Relaxed structures from a DFT study of interstitial Ta at the 30° Shockley partial in Si (Fd-3m)

They can include metastable forms and reference structures, such as a clean host or a free molecule. Learned potentials proposed many of the starting structures, and made any amorphous part.

The defect in the dipole's cell (Si576Ta, charge -3), relaxed in r2SCAN:
577
Lattice="20.5541 -18.8822 0.9265 19.5229 18.8822 -0.7957 0 0 15.3992" pbc="T T T"
Si 11.992 9.023 -0.315
Si 27.565 9.827 -0.268
Si 16.492 5.886 -0.157
Si 25.374 6.68 -0.183
Si 25.357 9.027 -0.189
Si 14.229 9.811 -0.206
Si 14.255 12.179 -0.186
Si 21.011 2.741 -0.05
Si 16.546 3.53 -0.088
Si 23.217 3.534 -0.076
Si 23.165 5.887 -0.132
Si 18.717 6.667 -0.129
Si 18.7 9.024 -0.144
Si 20.924 9.808 -0.14
Si 20.935 12.164 -0.111
Si 16.496 12.956 -0.12
Si 23.155 12.95 -0.136
Si 23.193 15.307 -0.068
Si 16.551 15.316 -0.044
Si 18.794 16.105 -0.023
Si 12.385 -0.415 0.149
Si 18.917 -0.401 0.087
Si 14.556 0.386 0.077
Si 21.12 0.387 0.068
Si 16.85 -3.541 0.215
Si 19.057 -2.753 0.192
Si 12.432 -2.781 0.275
Si 25.778 -2.738 0.277
Si 28.07 -6.668 0.406
Si 10.291 -6.033 0.437
Si 10.29 -3.724 0.441
Ta 30.314 -1.216 0.381
Si 30.335 -5.955 0.511
Si 8.05 -6.724 0.555
Si 30.459 -3.651 0.697
Si 5.878 -2.774 0.672
Si 32.636 -2.778 0.84
Si 5.953 -0.393 0.848
Si 3.788 0.408 0.937
Si 32.662 -0.356 1.105
Si 39.541 -0.409 1.061
Si 37.348 0.393 1.104
Si 4.065 2.763 1.161
Si 6.334 3.529 1.245
Si 6.38 5.894 1.322
Si 33.102 3.613 1.401
Si 33.134 5.95 1.464
Si 8.629 6.649 1.519
Si 28.696 6.717 1.603
Si 28.687 9.055 1.628
Si 10.884 9.827 1.594
Si 9.191 -0.624 1.722
Si 10.95 2.692 1.677
Si 30.888 2.899 1.655
Si 13.133 5.874 1.679
Si 26.499 5.896 1.726
Si 15.352 9.029 1.731
Si 24.248 9.803 1.746
Si 24.342 2.746 1.847
Si 13.174 3.513 1.761
Si 26.54 3.541 1.766
Si 19.835 5.88 1.804
Si 15.362 6.667 1.753
Si 22.052 6.666 1.794
Si 22.032 9.019 1.782
Si 17.584 9.81 1.777
Si 17.603 12.17 1.807
Si 24.252 12.152 1.772
Si 19.833 12.954 1.824
Si 24.472 0.392 1.949
Si 17.673 2.74 1.859
Si 19.89 3.526 1.864
Si 19.884 15.312 1.896
Si 22.11 16.107 1.88
Si 15.601 -0.405 2.048
Si 22.269 -0.401 1.986
Si 28.716 -0.248 1.987
Si 11.252 0.367 2.046
Si 17.805 0.389 2.01
Si 17.957 -16.12 2.082
Si 20.184 -15.321 2.071
Si 20.241 -12.964 2.149
Si 20.187 -3.538 2.124
Si 15.735 -2.758 2.139
Si 22.403 -2.753 2.133
Si 15.821 -12.157 2.197
Si 22.472 -12.177 2.169
Si 15.829 -9.809 2.229
Si 22.496 -9.815 2.203
Si 18.044 -9.028 2.196
Si 18.026 -6.676 2.188
Si 24.731 -6.664 2.233
Si 13.578 -5.909 2.249
Si 20.243 -5.892 2.18
Si 13.537 -3.557 2.201
Si 26.964 -3.486 2.233
Si 11.388 -9.065 2.345
Si 24.73 -9.031 2.251
Si 26.965 -5.857 2.314
Si 9.174 -2.884 2.332
Si 30.804 0.696 2.342
Si 29.203 -9.851 2.406
Si 11.38 -6.726 2.373
Si 29.222 -2.724 2.413
Si 31.462 -6.681 2.493
Si 6.942 -5.955 2.499
Si 6.964 -3.616 2.547
Si 33.702 -5.885 2.653
Si 7.257 0.364 2.698
Si 33.781 -3.512 2.76
Si 36.031 -2.764 2.83
Si 2.714 -0.406 2.855
Si 0.522 0.397 2.901
Si 36.194 -0.396 2.989
Si 33.983 0.388 3.026
Si 7.481 2.704 3.153
Si 34.167 2.758 3.28
Si 32.024 6.713 3.412
Si 9.752 3.432 3.537
Si 29.773 3.723 3.545
Si 9.754 5.822 3.477
Si 29.779 6.029 3.545
Si 11.995 9.018 3.542
Si 11.99 6.641 3.581
Si 14.228 9.817 3.644
Si 27.58 9.811 3.581
Si 14.315 2.729 3.726
Si 27.636 2.769 3.699
Si 16.488 5.88 3.693
Si 23.175 5.883 3.716
Si 18.713 6.665 3.72
Si 25.387 6.674 3.66
Si 18.7 9.023 3.704
Si 25.365 9.025 3.657
Si 20.924 9.809 3.709
Si 14.249 12.189 3.665
Si 20.941 12.166 3.737
Si 16.492 12.958 3.735
Si 23.164 12.954 3.711
Si 21.019 2.74 3.797
Si 16.539 3.523 3.764
Si 23.227 3.529 3.771
Si 16.563 15.317 3.82
Si 23.214 15.311 3.777
Si 18.795 16.108 3.84
Si 18.954 -0.4 3.926
Si 25.474 -0.411 3.941
Si 21.156 0.387 3.908
Si 27.634 0.397 3.919
Si 21.272 -16.117 3.989
Si 16.86 -15.325 4.028
Si 23.515 -15.323 4.019
Si 19.064 -2.754 4.039
Si 14.447 0.382 3.957
Si 16.911 -12.967 4.102
Si 23.577 -12.964 4.097
Si 19.132 -12.178 4.082
Si 19.149 -9.821 4.117
Si 21.373 -9.038 4.125
Si 21.359 -6.681 4.112
Si 16.911 -5.897 4.114
Si 23.584 -5.9 4.141
Si 16.857 -3.545 4.062
Si 23.535 -3.544 4.077
Si 12.424 -2.778 4.131
Si 25.758 -2.751 4.115
Si 12.235 -0.433 4.053
Si 25.82 -12.188 4.164
Si 12.509 -9.837 4.241
Si 25.849 -9.821 4.189
Si 14.716 -9.033 4.164
Si 14.7 -6.685 4.161
Si 28.087 -9.036 4.304
Si 28.101 -6.657 4.262
Si 10.248 -5.915 4.294
Si 10.232 -3.554 4.304
Si 8.047 -6.725 4.406
Si 30.343 -5.858 4.383
Si 30.366 -3.483 4.351
Si 5.919 -2.793 4.514
Si 6.133 -0.431 4.636
Si 32.634 -2.731 4.669
Si 3.924 0.391 4.74
Si 30.869 0.599 4.742
Si 39.459 -0.402 4.931
Si 32.939 -0.392 4.987
Si 37.252 0.399 4.975
Si 4.083 2.755 5
Si 6.348 3.518 5.078
Si 33.117 3.607 5.234
Si 6.388 5.887 5.163
Si 33.133 5.945 5.315
Si 30.914 2.861 5.371
Si 8.633 6.647 5.364
Si 10.88 9.83 5.443
Si 10.923 2.676 5.544
Si 13.124 5.862 5.533
Si 28.687 6.728 5.504
Si 28.684 9.063 5.505
Si 13.159 3.496 5.616
Si 26.526 3.546 5.627
Si 19.837 5.881 5.65
Si 26.491 5.901 5.586
Si 15.357 6.659 5.602
Si 22.053 6.665 5.638
Si 15.35 9.023 5.577
Si 22.032 9.017 5.628
Si 17.584 9.805 5.626
Si 24.247 9.802 5.589
Si 24.248 12.15 5.623
Si 28.951 -0.385 5.74
Si 17.678 2.74 5.704
Si 24.329 2.746 5.71
Si 19.892 3.527 5.71
Si 17.606 12.165 5.653
Si 19.837 12.953 5.669
Si 19.9 15.311 5.742
Si 22.125 16.109 5.723
Si 17.828 0.388 5.832
Si 17.939 -16.119 5.938
Si 20.172 -15.323 5.926
Si 15.633 -0.408 5.854
Si 22.23 -0.404 5.872
Si 24.417 0.394 5.861
Si 20.233 -12.965 6
Si 15.822 -12.161 6.042
Si 22.464 -12.178 6.021
Si 18.042 -9.03 6.047
Si 18.021 -6.678 6.041
Si 20.239 -5.895 6.032
Si 13.541 -3.561 6.048
Si 20.182 -3.541 5.976
Si 15.739 -2.76 5.98
Si 22.398 -2.757 5.983
Si 11.102 0.346 5.995
Si 15.825 -9.812 6.079
Si 22.49 -9.818 6.053
Si 24.724 -9.037 6.103
Si 24.719 -6.674 6.082
Si 13.582 -5.912 6.091
Si 26.92 -3.516 6.081
Si 11.388 -9.069 6.17
Si 11.383 -6.732 6.174
Si 26.953 -5.883 6.159
Si 29.158 -2.709 6.182
Si 29.203 -9.853 6.255
Si 31.45 -6.675 6.339
Si 9.148 -2.872 6.309
Si 6.937 -5.959 6.353
Si 6.947 -3.622 6.425
Si 33.691 -5.9 6.516
Si 33.734 -3.531 6.605
Si 2.765 -0.402 6.645
Si 7.099 0.393 6.648
Si 35.996 -2.767 6.675
Si 0.567 0.399 6.699
Si 36.143 -0.398 6.906
Si 9.15 -0.62 6.963
Si 33.934 0.422 6.996
Si 7.452 2.723 7.022
Si 34.15 2.783 7.146
Si 9.746 5.829 7.33
Si 32.025 6.715 7.263
Si 9.736 3.442 7.393
Si 29.838 3.546 7.375
Si 29.823 5.907 7.382
Si 11.986 6.643 7.431
Si 11.992 9.02 7.39
Si 27.564 9.829 7.433
Si 27.646 2.765 7.547
Si 16.495 5.882 7.539
Si 25.37 6.684 7.508
Si 25.355 9.03 7.505
Si 14.23 9.807 7.492
Si 14.255 12.175 7.514
Si 14.33 2.727 7.571
Si 16.548 3.527 7.61
Si 23.213 3.533 7.625
Si 23.163 5.886 7.567
Si 18.718 6.666 7.568
Si 18.702 9.022 7.553
Si 20.925 9.807 7.558
Si 20.937 12.164 7.587
Si 16.497 12.952 7.579
Si 23.156 12.951 7.561
Si 23.197 15.307 7.632
Si 27.823 0.415 7.666
Si 21.007 2.741 7.65
Si 16.557 15.312 7.657
Si 18.8 16.105 7.679
Si 21.283 -16.117 7.83
Si 12.385 -0.417 7.849
Si 18.91 -0.402 7.791
Si 25.615 -0.396 7.753
Si 14.557 0.383 7.777
Si 21.11 0.388 7.777
Si 16.854 -15.319 7.887
Si 23.526 -15.326 7.858
Si 23.582 -12.966 7.94
Si 19.13 -12.177 7.935
Si 16.845 -3.543 7.913
Si 23.535 -3.536 7.927
Si 19.051 -2.754 7.888
Si 16.907 -12.962 7.957
Si 25.826 -12.195 8.009
Si 19.149 -9.82 7.967
Si 25.848 -9.825 8.037
Si 14.71 -9.037 8.015
Si 21.374 -9.035 7.975
Si 14.689 -6.688 8.014
Si 21.361 -6.678 7.963
Si 16.901 -5.896 7.966
Si 23.587 -5.894 7.992
Si 12.432 -2.782 7.974
Si 25.76 -2.745 7.969
Si 12.494 -9.82 8.092
Si 28.089 -6.66 8.114
Si 10.291 -6.034 8.136
Si 10.291 -3.725 8.139
Si 28.087 -9.04 8.154
Si 30.325 -5.838 8.221
Si 30.319 -3.446 8.187
Si 8.049 -6.722 8.255
Si 5.881 -2.773 8.37
Si 32.597 -2.72 8.53
Si 5.955 -0.392 8.54
Si 3.79 0.41 8.627
Si 39.549 -0.408 8.751
Si 37.357 0.396 8.794
Si 32.821 -0.373 8.943
Si 4.065 2.764 8.859
Si 6.334 3.529 8.943
Si 6.379 5.894 9.021
Si 33.111 3.607 9.118
Si 33.132 5.947 9.17
Si 8.628 6.649 9.219
Si 30.901 2.877 9.346
Si 28.696 6.722 9.303
Si 28.688 9.06 9.328
Si 10.876 9.841 9.286
Si 9.189 -0.624 9.419
Si 10.951 2.69 9.377
Si 13.135 5.867 9.376
Si 26.491 5.92 9.419
Si 15.365 6.661 9.449
Si 15.355 9.021 9.426
Si 24.246 9.807 9.441
Si 24.339 2.751 9.548
Si 13.176 3.508 9.459
Si 26.527 3.574 9.459
Si 19.833 5.882 9.503
Si 22.05 6.667 9.493
Si 22.031 9.02 9.481
Si 17.585 9.806 9.475
Si 17.606 12.166 9.504
Si 24.251 12.154 9.469
Si 19.835 12.952 9.521
Si 17.673 2.74 9.559
Si 19.888 3.527 9.565
Si 19.888 15.309 9.595
Si 22.114 16.107 9.579
Si 22.27 -0.398 9.691
Si 28.83 -0.374 9.668
Si 11.251 0.366 9.745
Si 17.803 0.388 9.714
Si 24.475 0.397 9.661
Si 17.96 -16.118 9.782
Si 20.187 -15.321 9.771
Si 20.24 -12.964 9.848
Si 20.178 -3.537 9.821
Si 15.735 -2.758 9.839
Si 22.391 -2.752 9.827
Si 15.6 -0.406 9.75
Si 15.821 -12.159 9.899
Si 22.471 -12.18 9.869
Si 15.826 -9.811 9.93
Si 22.491 -9.82 9.902
Si 18.043 -9.029 9.896
Si 18.023 -6.677 9.888
Si 24.714 -6.676 9.934
Si 13.579 -5.909 9.948
Si 20.239 -5.892 9.88
Si 13.537 -3.556 9.901
Si 26.904 -3.52 9.94
Si 30.899 0.613 9.946
Si 11.389 -9.063 10.046
Si 24.723 -9.039 9.952
Si 26.945 -5.884 10.013
Si 9.175 -2.883 10.031
Si 29.201 -9.851 10.107
Si 11.38 -6.725 10.073
Si 29.13 -2.704 10.053
Si 31.443 -6.657 10.18
Si 6.942 -5.952 10.198
Si 6.965 -3.614 10.247
Si 33.696 -5.909 10.356
Si 33.736 -3.544 10.441
Si 7.255 0.364 10.395
Si 36.006 -2.777 10.514
Si 2.727 -0.406 10.546
Si 0.539 0.397 10.59
Si 36.292 -0.42 10.712
Si 34.127 0.383 10.79
Si 7.48 2.704 10.852
Si 34.197 2.762 10.992
Si 32.029 6.72 11.116
Si 9.751 3.431 11.235
Si 29.791 3.724 11.238
Si 9.752 5.822 11.175
Si 29.789 6.032 11.238
Si 11.994 9.012 11.227
Si 11.99 6.638 11.273
Si 14.231 9.802 11.337
Si 27.579 9.816 11.279
Si 14.315 2.73 11.426
Si 27.631 2.829 11.384
Si 16.488 5.881 11.393
Si 23.173 5.887 11.415
Si 18.713 6.666 11.421
Si 25.38 6.69 11.356
Si 18.7 9.023 11.404
Si 25.361 9.036 11.355
Si 20.924 9.809 11.409
Si 14.254 12.166 11.359
Si 20.942 12.166 11.437
Si 16.493 12.949 11.43
Si 23.164 12.953 11.411
Si 27.694 0.485 11.531
Si 21.018 2.743 11.497
Si 16.539 3.524 11.464
Si 23.225 3.533 11.472
Si 16.544 15.309 11.512
Si 23.215 15.31 11.477
Si 18.786 16.103 11.532
Si 18.956 -0.398 11.629
Si 25.539 -0.384 11.632
Si 21.158 0.391 11.612
Si 21.277 -16.117 11.688
Si 16.882 -15.317 11.734
Si 23.519 -15.322 11.718
Si 19.065 -2.751 11.74
Si 14.445 0.383 11.658
Si 16.919 -12.96 11.805
Si 23.579 -12.963 11.796
Si 19.138 -12.174 11.783
Si 19.151 -9.817 11.817
Si 21.375 -9.033 11.825
Si 21.358 -6.676 11.813
Si 16.913 -5.894 11.815
Si 23.582 -5.891 11.842
Si 16.858 -3.542 11.764
Si 23.52 -3.533 11.77
Si 12.425 -2.777 11.832
Si 25.735 -2.737 11.818
Si 12.233 -0.432 11.754
Si 25.821 -12.187 11.864
Si 12.513 -9.831 11.942
Si 25.848 -9.819 11.89
Si 14.719 -9.029 11.865
Si 14.702 -6.681 11.862
Si 28.087 -9.033 12.005
Si 28.094 -6.653 11.963
Si 10.248 -5.912 11.993
Si 10.232 -3.551 12.004
Si 8.047 -6.721 12.105
Si 30.329 -5.828 12.07
Si 30.325 -3.432 12.053
Si 5.919 -2.792 12.214
Si 6.133 -0.429 12.336
Si 32.621 -2.738 12.365
Si 3.924 0.391 12.441
Si 30.962 0.609 12.411
Si 39.51 -0.41 12.63
Si 33.014 -0.411 12.69
Si 37.325 0.39 12.686
Si 4.084 2.755 12.7
Si 6.348 3.518 12.778
Si 33.132 3.607 12.942
Si 6.388 5.886 12.862
Si 33.14 5.946 13.016
Si 30.93 2.862 13.07
Si 8.633 6.647 13.063
Si 10.882 9.82 13.125
Si 10.923 2.677 13.244
Si 13.123 5.864 13.23
Si 28.692 6.731 13.198
Si 28.687 9.066 13.2
Si 13.158 3.499 13.315
Si 26.524 3.583 13.316
Si 26.487 5.927 13.279
Si 15.356 6.66 13.302
Si 22.053 6.666 13.339
Si 15.349 9.022 13.278
Si 22.031 9.018 13.329
Si 17.583 9.805 13.326
Si 24.247 9.802 13.293
Si 24.248 12.149 13.325
Si 28.974 -0.348 13.353
Si 17.678 2.742 13.405
Si 24.338 2.754 13.406
Si 19.893 3.528 13.411
Si 19.836 5.882 13.351
Si 17.605 12.165 13.353
Si 19.836 12.952 13.369
Si 19.892 15.31 13.438
Si 22.12 16.108 13.421
Si 17.828 0.391 13.533
Si 24.451 0.4 13.55
Si 17.956 -16.122 13.642
Si 20.182 -15.321 13.627
Si 15.633 -0.405 13.554
Si 22.254 -0.399 13.565
Si 20.239 -12.963 13.701
Si 15.827 -12.157 13.745
Si 22.468 -12.174 13.721
Si 18.045 -9.026 13.748
Si 18.025 -6.674 13.742
Si 20.242 -5.89 13.734
Si 13.543 -3.558 13.749
Si 20.186 -3.536 13.678
Si 15.741 -2.757 13.681
Si 22.402 -2.751 13.687
Si 11.099 0.347 13.696
Si 15.829 -9.808 13.78
Si 22.494 -9.814 13.753
Si 24.726 -9.029 13.803
Si 24.722 -6.663 13.78
Si 13.584 -5.909 13.791
Si 26.901 -3.488 13.766
Si 29.085 -2.605 13.843
Si 11.389 -9.063 13.87
Si 11.384 -6.727 13.873
Si 26.952 -5.861 13.854
Si 29.202 -9.854 13.952
Si 31.462 -6.689 14
Si 9.148 -2.871 14.01
Si 6.936 -5.958 14.053
Si 6.947 -3.621 14.126
Si 33.702 -5.917 14.202
Si 33.719 -3.56 14.295
Si 35.984 -2.775 14.367
Si 2.773 -0.404 14.352
Si 0.578 0.396 14.412
Si 7.095 0.393 14.352
Si 36.197 -0.413 14.591
Si 9.148 -0.618 14.666
Si 34.002 0.387 14.683
Si 7.451 2.723 14.723
Si 34.158 2.759 14.846
Si 9.746 5.83 15.029
Si 32.028 6.722 14.96
Si 9.736 3.443 15.092
Si 29.849 3.557 15.071
Si 29.828 5.914 15.075
Si 11.986 6.646 15.129
Si 27.653 2.801 15.217
Si 27.83 0.475 15.308
Si 14.328 2.731 15.271
Si 25.642 -0.394 15.448
Si 21.286 -16.118 15.533
Si 16.854 -15.326 15.584
Si 23.527 -15.327 15.56
Si 23.582 -12.967 15.64
Si 19.132 -12.177 15.634
Si 23.549 -3.527 15.631
Si 16.909 -12.966 15.656
Si 25.824 -12.197 15.708
Si 19.153 -9.818 15.668
Si 25.846 -9.829 15.736
Si 14.712 -9.033 15.715
Si 21.378 -9.031 15.675
Si 14.691 -6.684 15.714
Si 21.368 -6.673 15.663
Si 16.903 -5.894 15.666
Si 23.595 -5.886 15.694
Si 12.496 -9.815 15.79
Si 28.082 -9.047 15.853
